Relaxed structures from a DFT study of interstitial O in a stack of amorphous Al2O3 between Mo(110) electrodes

They can include metastable forms and reference structures, such as a clean host or a free molecule. Learned potentials proposed many of the starting structures, and made any amorphous part.

A periodic cell (Al66Mo80O100), relaxed in r2SCAN:
246
Lattice="10.3305 0 0 -0.961 10.8722 0 0.2817 -0.5914 27.2371" pbc="T T T"
Mo 8.938 1.406 0.044
Mo 8.739 4.158 0.01
Mo 8.536 6.834 0.041
Mo 3.187 8.15 0.046
Mo 0.56 8.935 0.044
Mo 5.474 10.55 0.043
Mo 1.254 0.709 0.061
Mo 3.626 2.772 0.088
Mo 6.104 4.946 0.09
Mo 0.812 6.102 0.097
Mo 7.029 8.617 2.124
Mo 7.776 0.481 2.194
Mo 5.1 1.15 2.197
Mo 2.482 1.793 2.172
Mo -0.145 2.489 2.205
Mo 7.521 3.151 2.206
Mo 4.892 3.868 2.18
Mo 2.267 4.503 2.199
Mo -0.357 5.148 2.202
Mo 7.301 5.913 2.191
Mo 4.641 6.573 2.209
Mo 2.013 7.192 2.215
Mo -0.632 7.91 2.216
Mo 4.386 9.307 2.164
Mo 1.768 9.937 2.17
Mo -0.875 10.641 2.229
Mo 3.936 0.117 4.414
Mo 1.305 0.758 4.44
Mo 8.97 1.462 4.438
Mo 6.337 2.155 4.418
Mo 3.69 2.821 4.435
Mo 1.061 3.471 4.403
Mo 8.737 4.185 4.432
Mo 6.092 4.862 4.431
Mo 3.463 5.525 4.43
Mo 0.816 6.211 4.422
Mo 8.484 6.909 4.394
Mo 5.846 7.593 4.421
Mo 3.212 8.27 4.434
Mo 0.585 8.926 4.439
Mo 8.247 9.624 4.44
Mo 5.617 10.303 4.411
Mo 5.168 1.108 6.64
Mo -0.354 5.176 6.595
Mo 7.288 5.884 6.643
Mo 4.675 6.611 6.641
Mo -0.863 10.648 6.636
Mo 7.795 0.461 6.677
Mo 2.513 1.817 6.68
Mo -0.12 2.491 6.652
Mo 7.58 3.189 6.664
Mo 4.921 3.844 6.697
Mo 2.277 4.548 6.654
Mo 2.014 7.227 6.673
Mo -0.616 7.916 6.655
Mo 7.039 8.642 6.651
Mo 4.411 9.279 6.666
Mo 1.782 9.933 6.687
Mo 8.539 6.872 8.68
Mo 3.929 0.1 8.82
Mo 9.185 1.466 8.798
Mo 3.749 2.76 8.831
Mo 3.399 5.459 8.771
Mo 5.798 7.566 8.794
Mo 0.533 8.993 8.787
Mo 1.385 0.715 8.908
Mo 6.31 2.113 8.918
Mo 0.995 3.617 8.882
Mo 8.815 4.237 8.866
Mo 5.998 4.951 8.907
Mo 0.718 6.272 8.924
Mo 3.22 8.103 8.906
Mo 5.683 10.409 8.934
Mo 8.262 9.594 8.999
O 7.201 3.712 9.979
O 2.724 4.035 10.236
O 9.827 3.03 10.27
O 1.414 7.733 10.36
O 4.518 7.765 10.807
O 4.014 -0.23 10.972
O 1.244 1.017 10.972
Al 7.857 0.599 11.085
Al 5.023 1.394 11.148
O 5.563 5.029 11.182
Al 8.251 7.818 11.167
Al 4.504 9.535 11.219
Al -0.83 10.474 11.155
O 3.495 1.974 11.849
Al 6.979 4.041 11.752
Al 5.421 6.62 11.822
O 7.966 2.264 11.889
Al 2.633 3.462 11.914
Al 2.585 0.356 11.97
O 8.614 4.737 12.114
Al 0.88 8.043 12.056
O 0.528 9.747 12.123
Al 9.61 3.211 12.192
O 7.044 7.118 12.212
O 9.167 0.083 12.303
O 9.611 7.338 12.299
O 1.001 3.627 12.552
O 5.88 1.081 12.734
O 4.054 9.52 12.937
O 6.288 3.536 13.347
Al 9.089 5.938 13.313
O 3.31 4.109 13.422
O 1.932 7.636 13.443
O 4.939 6.942 13.508
Al 7.41 2.144 13.63
O 2.962 0.282 13.735
Al 3.635 8.108 13.816
Al 4.775 0.35 13.93
O 9.062 2.904 13.973
O 7.174 9.009 13.96
Al 7.947 10.484 13.997
Al 1.615 4.331 14.237
O 0.275 5.656 14.19
Al 6.665 7.429 14.199
Al 4.802 3.649 14.31
O 7.847 6.086 14.547
O 7.71 0.765 14.713
O 10.409 -0.231 14.945
Al 1.335 6.86 15.033
Al 1.847 -0.088 15.066
O 4.534 2.069 15.115
O 0.991 3.137 15.324
O 2.501 5.564 15.334
O 4.412 10.388 15.323
O 5.316 4.942 15.398
O 3.638 7.87 15.539
Al 9.501 3.249 15.697
Al 4.118 6.167 15.85
O 1.635 9.386 15.827
O 7.735 3.71 16.115
Al 6.991 5.448 16.05
O 6.323 7.293 16.056
Al 6.884 -0.038 16.155
O 1.967 1.11 16.324
Al 3.634 1.614 16.626
O 0.515 7.098 16.624
Al 3.489 9.438 16.604
O 7.395 9.876 16.587
Al 9.831 -0.07 16.679
O 9.705 1.734 16.914
Al 1.227 2.678 17.145
O 0.027 4.207 17.178
O 6.733 1.216 17.379
Al 6.593 8.466 17.417
Al 0.981 8.671 17.379
O 4.184 0.221 17.508
Al 6.893 2.955 17.529
O 5.142 9.517 17.541
O 4.217 6.066 17.552
O -0.377 9.789 17.588
O 2.963 2.841 17.75
O 7.143 5.614 17.847
Al 0.429 5.746 17.817
O 2.684 8.475 17.914
O 5.424 3.714 18.043
Al 5.561 0.152 18.691
Al 9.299 1.92 18.732
Al 3.333 7.043 18.675
O 8.125 3.231 18.824
Al 5.394 5.376 18.752
O 1.765 6.183 18.927
O 9.253 0.179 19.029
O 0.596 2.481 19.1
O 7.214 8.335 19.116
Al 4.097 3.01 19.156
O 9.635 6.074 19.171
Al 8.189 5.005 19.274
O 0.685 8.578 19.366
Al -0.575 10.012 19.375
O 5.29 1.74 19.532
O 4.796 7.107 19.676
O 3.959 4.652 19.85
O 1.725 0.197 19.869
O 6.836 0.016 20.049
O 3.587 9.945 19.998
O 6.645 5.425 20.195
Al 0.653 6.946 20.203
Al 1.896 9.774 20.172
Al 7.321 9.866 20.207
Al 1.482 1.827 20.461
Al 6.333 7.352 20.558
O 3.131 2.287 20.69
Al 6.447 1.691 20.905
O 8.977 9.707 20.988
O 9.019 4.574 21.219
O 8.129 1.92 21.292
Al 3.321 5.338 21.32
Al 4.762 9.905 21.341
O 2.157 6.67 21.389
O 6.273 8.92 21.391
O 5.697 3.249 21.632
O -0.348 7.325 21.652
O 1.405 9.223 21.743
O 0.513 2.111 21.973
Al 9.243 2.994 21.973
Al 6.24 4.923 21.985
O 5.483 0.687 22.143
Al 4.09 2.642 22.138
O 4.743 5.899 22.163
Al 8.971 6.041 22.163
O 7.29 6.57 22.154
Al -0.358 9.081 22.409
O 2.911 4.036 22.51
Al 2.411 8.01 22.594
O 3.936 8.885 22.558
O 1.266 -0.222 23.571
Al 0.59 1.383 23.648
O 8.427 8.879 23.566
O 9.15 3.473 23.714
O 6.121 4.647 23.845
O 4.293 2.178 23.864
O 8.959 6.113 23.932
Al 5.433 0.664 23.951
Al 4.776 5.955 23.962
Al 7.613 7.305 24.015
O 1.149 8.264 23.985
O 5.753 10.186 24.045
O 9.206 0.965 24.065
O 3.31 7.098 24.134
Al 2.346 3.973 24.193
O 5.855 7.359 24.171
Al 4.645 8.731 24.225
Al 7.503 10.239 24.216
O 1.137 5.284 24.431
O 6.603 1.918 24.74
O 1.432 2.55 24.701
O 3.263 10.276 24.724
Al 5.352 3.344 24.832
Al 1.432 9.924 24.767
Al 8.354 2.358 24.908
O 3.859 4.626 24.942
Al 9.726 4.809 24.859
Al 1.735 6.906 25.029
O 7.786 7.44 25.932
O 7.538 10.141 26.002
O 4.868 8.495 26.075
Mo 1.286 2.782 27.021
Mo 4.146 -0.387 27.06
Mo 3.752 4.959 27.128
Mo 6.546 1.668 27.159
Mo 6.103 7.027 27.168
Mo 8.592 8.923 27.229

A periodic cell (Al66Mo80O100), relaxed in r2SCAN:
246
Lattice="10.3305 0 0 -0.961 10.8722 0 0.2817 -0.5914 27.2371" pbc="T T T"
Mo 8.98 1.347 0.037
Mo 8.337 9.5 0.008
Mo 1.287 0.671 0.054
Mo 3.652 2.744 0.093
Mo 8.799 4.113 0.064
Mo 6.146 4.911 0.093
Mo 0.874 6.089 0.104
Mo 8.611 6.775 0.078
Mo 3.295 8.077 0.063
Mo 0.593 8.897 0.052
Mo 5.555 10.434 0.061
Mo 7.077 8.578 2.14
Mo 7.824 0.441 2.212
Mo 5.144 1.094 2.186
Mo 2.519 1.763 2.165
Mo -0.099 2.448 2.218
Mo 7.56 3.105 2.211
Mo 4.931 3.823 2.178
Mo 2.306 4.461 2.205
Mo -0.31 5.103 2.221
Mo 7.342 5.884 2.204
Mo 4.69 6.52 2.218
Mo 2.065 7.147 2.214
Mo -0.58 7.883 2.219
Mo 4.45 9.24 2.179
Mo 1.819 9.901 2.158
Mo -0.832 10.607 2.23
Mo 3.97 0.08 4.411
Mo 1.342 0.722 4.442
Mo 9.002 1.426 4.435
Mo 6.366 2.124 4.426
Mo 3.724 2.783 4.434
Mo 1.097 3.431 4.409
Mo 8.77 4.152 4.437
Mo 6.128 4.824 4.435
Mo 3.496 5.489 4.433
Mo 0.848 6.178 4.428
Mo 8.518 6.874 4.405
Mo 5.884 7.555 4.431
Mo 3.247 8.234 4.433
Mo 0.618 8.892 4.441
Mo 8.281 9.588 4.445
Mo 5.649 10.268 4.42
Mo 5.192 1.079 6.642
Mo -0.33 5.144 6.6
Mo 7.32 5.856 6.649
Mo 4.699 6.579 6.64
Mo -0.837 10.62 6.635
Mo 7.822 0.428 6.676
Mo 2.536 1.789 6.679
Mo -0.096 2.463 6.652
Mo 7.603 3.155 6.665
Mo 4.944 3.816 6.701
Mo 2.301 4.515 6.654
Mo 2.038 7.195 6.67
Mo -0.59 7.887 6.663
Mo 7.065 8.612 6.656
Mo 4.434 9.248 6.665
Mo 1.808 9.902 6.683
Mo 8.554 6.842 8.696
Mo 3.946 0.073 8.818
Mo 9.199 1.448 8.797
Mo 3.763 2.743 8.826
Mo 3.408 5.426 8.774
Mo 5.816 7.533 8.79
Mo 0.549 8.965 8.785
Mo 1.402 0.686 8.893
Mo 6.334 2.095 8.921
Mo 1.002 3.583 8.891
Mo 8.827 4.21 8.872
Mo 6.002 4.924 8.908
Mo 0.738 6.24 8.916
Mo 3.234 8.091 8.888
Mo 5.697 10.387 8.93
Mo 8.27 9.555 9.003
O 7.212 3.715 9.993
O 2.714 4.011 10.242
O 9.829 3.014 10.289
O 1.395 7.706 10.354
O 4.475 7.755 10.775
O 1.238 1.01 10.948
O 3.994 -0.215 10.971
Al 7.863 0.626 11.062
Al 4.984 1.417 11.14
Al 9.484 10.475 11.137
O 5.513 4.973 11.168
Al 8.2 7.836 11.203
Al 4.484 9.537 11.173
Al 6.978 4.065 11.764
Al 5.342 6.575 11.768
O 3.459 1.975 11.878
O 7.942 2.289 11.895
Al 2.592 3.461 11.931
Al 2.557 0.349 11.962
Al 0.846 8.03 12.043
O 0.503 9.737 12.104
Al 9.593 3.208 12.222
O 8.621 4.744 12.156
O 6.974 7.043 12.169
O 9.175 0.142 12.288
O 9.575 7.328 12.299
O 0.973 3.629 12.596
O 5.834 1.127 12.725
O 4.068 9.533 12.899
O 6.276 3.575 13.375
O 3.284 4.142 13.419
Al 9.146 5.936 13.355
O 1.926 7.632 13.393
O 4.876 6.928 13.451
Al 7.359 2.143 13.603
O 2.911 0.269 13.731
Al 3.604 8.12 13.75
O 7.317 8.937 13.815
Al 4.719 0.373 13.895
O 9.007 2.909 14.017
Al 7.941 10.478 13.963
Al 6.637 7.41 14.058
O 0.335 5.72 14.239
Al 4.76 3.663 14.306
Al 1.631 4.387 14.292
O 7.838 6.091 14.546
O 7.646 0.728 14.624
O 10.359 -0.191 14.957
Al 1.787 -0.066 15.069
O 4.49 2.065 15.077
Al 1.471 6.927 15.101
O 4.33 10.351 15.268
O 0.959 3.2 15.366
O 5.292 4.924 15.427
O 2.578 5.562 15.421
O 3.443 7.87 15.48
Al 9.48 3.241 15.73
O 6.051 7.367 15.819
O 1.541 9.386 15.811
Al 6.979 5.34 15.944
Al 4.234 6.291 15.881
Al 6.802 -0.028 16.038
O 7.742 3.698 16.239
O 1.924 1.148 16.316
O 7.311 9.881 16.435
Al 3.6 1.623 16.592
Al 3.391 9.443 16.568
Al 9.752 -0.079 16.696
O 0.502 7.081 16.657
O 9.641 1.736 16.904
O 6.564 1.181 17.24
Al 1.223 2.722 17.161
Al 6.474 8.477 17.175
O -0.033 4.199 17.262
Al 0.925 8.672 17.375
O 4.091 0.201 17.462
O 5.06 9.486 17.501
Al 6.874 2.853 17.599
O 7.077 5.892 17.641
O -0.418 9.785 17.575
O 2.976 2.889 17.703
O 4.36 6.338 17.65
Al 0.327 5.76 17.872
O 2.62 8.465 17.876
O 5.47 3.784 17.975
Al 5.488 0.16 18.622
Al 9.31 1.885 18.714
Al 5.43 5.364 18.702
Al 3.203 7.068 18.727
O 7.376 8.36 18.76
O 9.234 0.136 18.93
O 1.677 6.148 18.991
Al 7.833 6.643 19.012
O 0.594 2.468 19.084
O 7.834 2.706 19.087
Al 4.081 3.047 19.117
O 9.54 6.324 19.188
O 5.272 1.778 19.415
O 0.692 8.622 19.381
Al -0.589 10.031 19.363
O 4.047 4.696 19.783
O 6.837 0.066 19.945
O 1.656 0.227 19.966
O 3.534 10.048 19.95
O 6.515 6.014 20.07
Al 7.262 9.8 20.061
O 4.119 7.188 20.191
Al 1.865 9.821 20.21
Al 0.648 7.01 20.284
Al 1.476 1.895 20.495
Al 6.733 1.91 20.508
O 3.142 2.341 20.624
O 8.887 9.655 20.913
Al 3.408 5.487 21.235
Al 5.642 7.245 21.169
O 6.159 8.908 21.174
Al 4.716 10.058 21.282
O 5.848 3.331 21.446
O 8.111 1.733 21.578
O 1.993 6.563 21.551
O 8.434 4.535 21.655
O -0.461 7.342 21.655
O 1.37 9.172 21.747
O 0.485 2.221 21.996
Al 4.292 2.571 22.008
O 5.302 0.802 22.061
Al 9.122 2.958 22.136
Al 6.544 4.834 22.096
O 4.889 5.939 22.204
Al 8.872 6.106 22.274
O 3.108 4.093 22.417
O 7.198 6.663 22.382
Al -0.444 9.117 22.38
O 3.986 8.82 22.467
Al 2.394 7.985 22.604
O 1.204 -0.222 23.491
O 8.381 8.896 23.565
Al 0.588 1.414 23.658
O 4.34 2.282 23.82
Al 5.392 0.723 23.858
O 9.228 3.432 23.878
O 6.172 4.634 23.896
O 5.719 10.218 23.926
Al 4.823 5.952 24.039
O 9.004 6.145 24.023
O 1.186 8.264 24.044
O 9.232 0.96 24.142
Al 2.457 3.934 24.055
O 3.341 7.099 24.103
Al 7.613 7.327 24.134
Al 4.545 8.826 24.215
Al 7.461 10.269 24.195
O 1.215 5.234 24.381
O 4.135 -0.499 24.473
O 5.82 7.411 24.479
O 1.533 2.535 24.671
Al 1.418 9.976 24.694
O 6.608 1.889 24.759
Al 5.385 3.336 24.866
Al 9.823 4.824 24.9
Al 8.356 2.321 25.002
O 3.886 4.63 24.953
Al 1.78 6.851 25.013
O 7.883 7.402 25.98
O 4.433 8.923 26.047
O 7.513 10.074 25.977
Mo 1.349 2.731 26.992
Mo 4.232 -0.527 27.14
Mo 3.801 4.911 27.117
Mo 6.201 6.88 27.111
Mo 6.575 1.601 27.182

A periodic cell (Al66Mo80O99), relaxed in r2SCAN:
245
Lattice="10.3305 0 0 -0.961 10.8722 0 0.2817 -0.5914 27.2371" pbc="T T T"
Mo 8.976 1.325 0.041
Mo 0.592 8.884 0.049
Mo 8.337 9.478 -0.001
Mo 1.285 0.652 0.056
Mo 3.651 2.728 0.093
Mo 8.794 4.101 0.068
Mo 6.148 4.895 0.099
Mo 0.87 6.072 0.101
Mo 8.609 6.761 0.071
Mo 3.294 8.063 0.063
Mo 5.554 10.42 0.057
Mo 7.079 8.566 2.139
Mo 7.827 0.429 2.211
Mo 5.146 1.081 2.185
Mo 2.524 1.747 2.162
Mo -0.096 2.437 2.219
Mo 7.562 3.093 2.212
Mo 4.932 3.811 2.18
Mo 2.308 4.45 2.205
Mo -0.31 5.093 2.22
Mo 7.342 5.873 2.207
Mo 4.69 6.51 2.221
Mo 2.063 7.135 2.215
Mo -0.581 7.872 2.218
Mo 4.448 9.231 2.178
Mo 1.821 9.888 2.156
Mo -0.829 10.595 2.228
Mo 3.973 0.072 4.41
Mo 1.346 0.715 4.441
Mo 9.006 1.418 4.435
Mo 6.37 2.115 4.426
Mo 3.727 2.776 4.434
Mo 1.101 3.424 4.407
Mo 8.774 4.144 4.437
Mo 6.132 4.816 4.435
Mo 3.499 5.482 4.433
Mo 0.851 6.17 4.426
Mo 8.521 6.867 4.404
Mo 5.885 7.548 4.43
Mo 3.248 8.227 4.432
Mo 0.621 8.885 4.44
Mo 8.284 9.581 4.444
Mo 5.651 10.26 4.418
Mo 5.196 1.076 6.641
Mo -0.323 5.139 6.598
Mo 7.322 5.85 6.645
Mo 4.704 6.577 6.637
Mo -0.833 10.617 6.634
Mo 7.828 0.425 6.675
Mo 2.541 1.786 6.679
Mo -0.091 2.458 6.652
Mo 7.609 3.151 6.664
Mo 4.948 3.811 6.7
Mo 2.306 4.512 6.653
Mo 2.043 7.192 6.669
Mo -0.584 7.882 6.659
Mo 7.07 8.608 6.654
Mo 4.439 9.246 6.663
Mo 1.812 9.899 6.682
Mo 8.563 6.838 8.687
Mo 3.953 0.072 8.813
Mo 9.205 1.446 8.801
Mo 3.764 2.746 8.824
Mo 3.418 5.431 8.771
Mo 5.824 7.536 8.786
Mo 0.553 8.964 8.784
Mo 1.405 0.686 8.892
Mo 6.345 2.096 8.918
Mo 1.013 3.581 8.891
Mo 8.834 4.21 8.87
Mo 6.013 4.926 8.904
Mo 0.743 6.242 8.92
Mo 3.242 8.087 8.89
Mo 5.705 10.389 8.928
Mo 8.278 9.559 8.995
O 7.218 3.711 9.995
O 2.725 4.031 10.241
O 9.842 3.029 10.289
O 1.403 7.711 10.355
O 4.485 7.768 10.783
O 1.231 1.012 10.945
O 4.005 -0.21 10.963
Al 7.85 0.642 11.081
Al 4.994 1.425 11.124
Al 9.485 10.472 11.141
O 5.538 5.008 11.159
Al 8.229 7.811 11.173
Al 4.496 9.549 11.18
O 3.466 1.987 11.844
Al 6.99 4.089 11.758
Al 5.363 6.601 11.779
Al 2.565 0.362 11.945
O 7.982 2.305 11.913
Al 2.622 3.482 11.933
Al 0.858 8.041 12.045
O 8.63 4.776 12.141
O 0.515 9.747 12.105
Al 9.61 3.245 12.224
O 6.989 7.093 12.178
O 9.159 0.111 12.285
O 9.586 7.347 12.309
O 0.996 3.64 12.592
O 5.853 1.14 12.698
O 4.072 9.548 12.902
O 6.282 3.601 13.357
O 3.314 4.152 13.423
Al 9.141 5.952 13.365
O 1.94 7.645 13.396
O 4.893 6.933 13.467
Al 7.388 2.205 13.616
O 2.926 0.305 13.711
Al 3.62 8.132 13.757
Al 4.735 0.402 13.877
O 7.217 8.983 13.895
O 9.007 2.996 14.045
Al 7.917 10.494 13.972
Al 6.644 7.412 14.079
O 0.338 5.722 14.225
Al 4.802 3.714 14.336
Al 1.645 4.392 14.282
O 7.658 0.791 14.624
O 7.85 6.128 14.557
O 10.365 -0.169 14.928
Al 1.797 -0.039 15.039
O 4.506 2.1 15.069
Al 1.454 6.929 15.075
O 4.343 10.406 15.265
O 0.967 3.221 15.366
O 2.583 5.586 15.387
O 5.351 4.954 15.474
O 3.503 7.899 15.488
Al 9.48 3.313 15.765
O 1.552 9.409 15.773
Al 4.229 6.277 15.877
O 6.103 7.343 15.895
Al 6.801 0.066 16.044
Al 7.052 5.53 16.112
O 1.935 1.165 16.295
O 7.759 3.803 16.335
O 7.311 9.974 16.441
Al 3.406 9.474 16.545
Al 3.618 1.633 16.575
O 0.509 7.113 16.627
Al 9.778 -0.031 16.662
O 9.656 1.768 16.906
O 6.527 1.285 17.228
Al 1.241 2.741 17.155
Al 6.507 8.555 17.17
O 0.007 4.217 17.267
Al 0.92 8.71 17.337
O 4.087 0.216 17.459
O 5.07 9.537 17.493
O 4.265 6.292 17.628
O -0.418 9.821 17.556
O 3.006 2.889 17.702
Al 6.852 2.952 17.662
Al 0.298 5.799 17.849
O 2.609 8.527 17.858
O 5.507 3.933 18.149
Al 5.476 0.157 18.622
Al 9.315 1.889 18.71
Al 7.812 6.553 18.693
Al 3.158 7.126 18.688
O 7.371 8.354 18.736
Al 5.136 5.459 18.937
O 9.224 0.146 18.951
O 1.654 6.199 18.958
O 0.599 2.477 19.094
O 7.841 2.694 19.126
Al 4.059 3.015 19.155
O 9.516 6.328 19.174
O 5.268 1.772 19.412
O 0.677 8.636 19.365
Al -0.61 10.025 19.352
O 3.842 4.625 19.864
O 6.574 5.983 19.917
O 6.821 0.05 19.953
O 1.629 0.222 19.961
O 4.298 7.09 20.005
O 3.52 10.017 19.951
Al 7.25 9.771 20.055
Al 0.614 7.021 20.244
Al 1.843 9.831 20.209
Al 1.456 1.879 20.51
Al 6.738 1.898 20.5
O 3.134 2.267 20.665
O 8.877 9.631 20.908
Al 5.747 7.185 21.103
O 6.147 8.883 21.176
Al 3.335 5.389 21.344
Al 4.706 10.034 21.285
O 5.809 3.299 21.446
O 2.038 6.598 21.497
O 8.056 1.7 21.638
O 8.411 4.479 21.666
O -0.438 7.316 21.662
O 1.351 9.173 21.744
O 0.461 2.188 22.009
Al 4.286 2.485 22.038
O 5.259 0.765 22.085
Al 6.551 4.76 22.122
Al 9.101 2.911 22.162
O 4.882 5.904 22.155
Al 8.858 6.077 22.21
O 7.182 6.618 22.315
Al -0.457 9.098 22.367
O 3.058 4.031 22.482
O 3.958 8.815 22.461
Al 2.378 7.988 22.602
O 1.196 -0.249 23.505
O 8.368 8.871 23.548
Al 0.58 1.384 23.672
Al 5.387 0.691 23.884
O 4.337 2.25 23.856
O 9.22 3.409 23.897
O 6.162 4.607 23.897
O 5.711 10.192 23.922
Al 4.819 5.928 24.009
O 8.977 6.115 23.971
O 1.19 8.241 24.047
O 9.225 0.935 24.145
Al 2.441 3.899 24.127
O 3.338 7.064 24.078
Al 7.61 7.301 24.111
Al 4.55 8.79 24.197
Al 7.453 10.245 24.189
O 1.203 5.216 24.403
O 5.821 7.384 24.422
O 4.128 -0.523 24.512
O 1.514 2.496 24.702
Al 1.407 9.947 24.709
O 6.608 1.863 24.77
Al 5.384 3.313 24.889
Al 9.796 4.825 24.892
Al 8.355 2.291 25.017
O 3.892 4.618 24.962
Al 1.791 6.834 25.017
O 7.874 7.378 25.963
O 4.458 8.877 26.034
O 7.511 10.052 25.971
Mo 1.343 2.713 27.01
Mo 4.242 -0.549 27.117
Mo 3.802 4.901 27.122
Mo 6.203 6.872 27.125
Mo 6.574 1.585 27.184
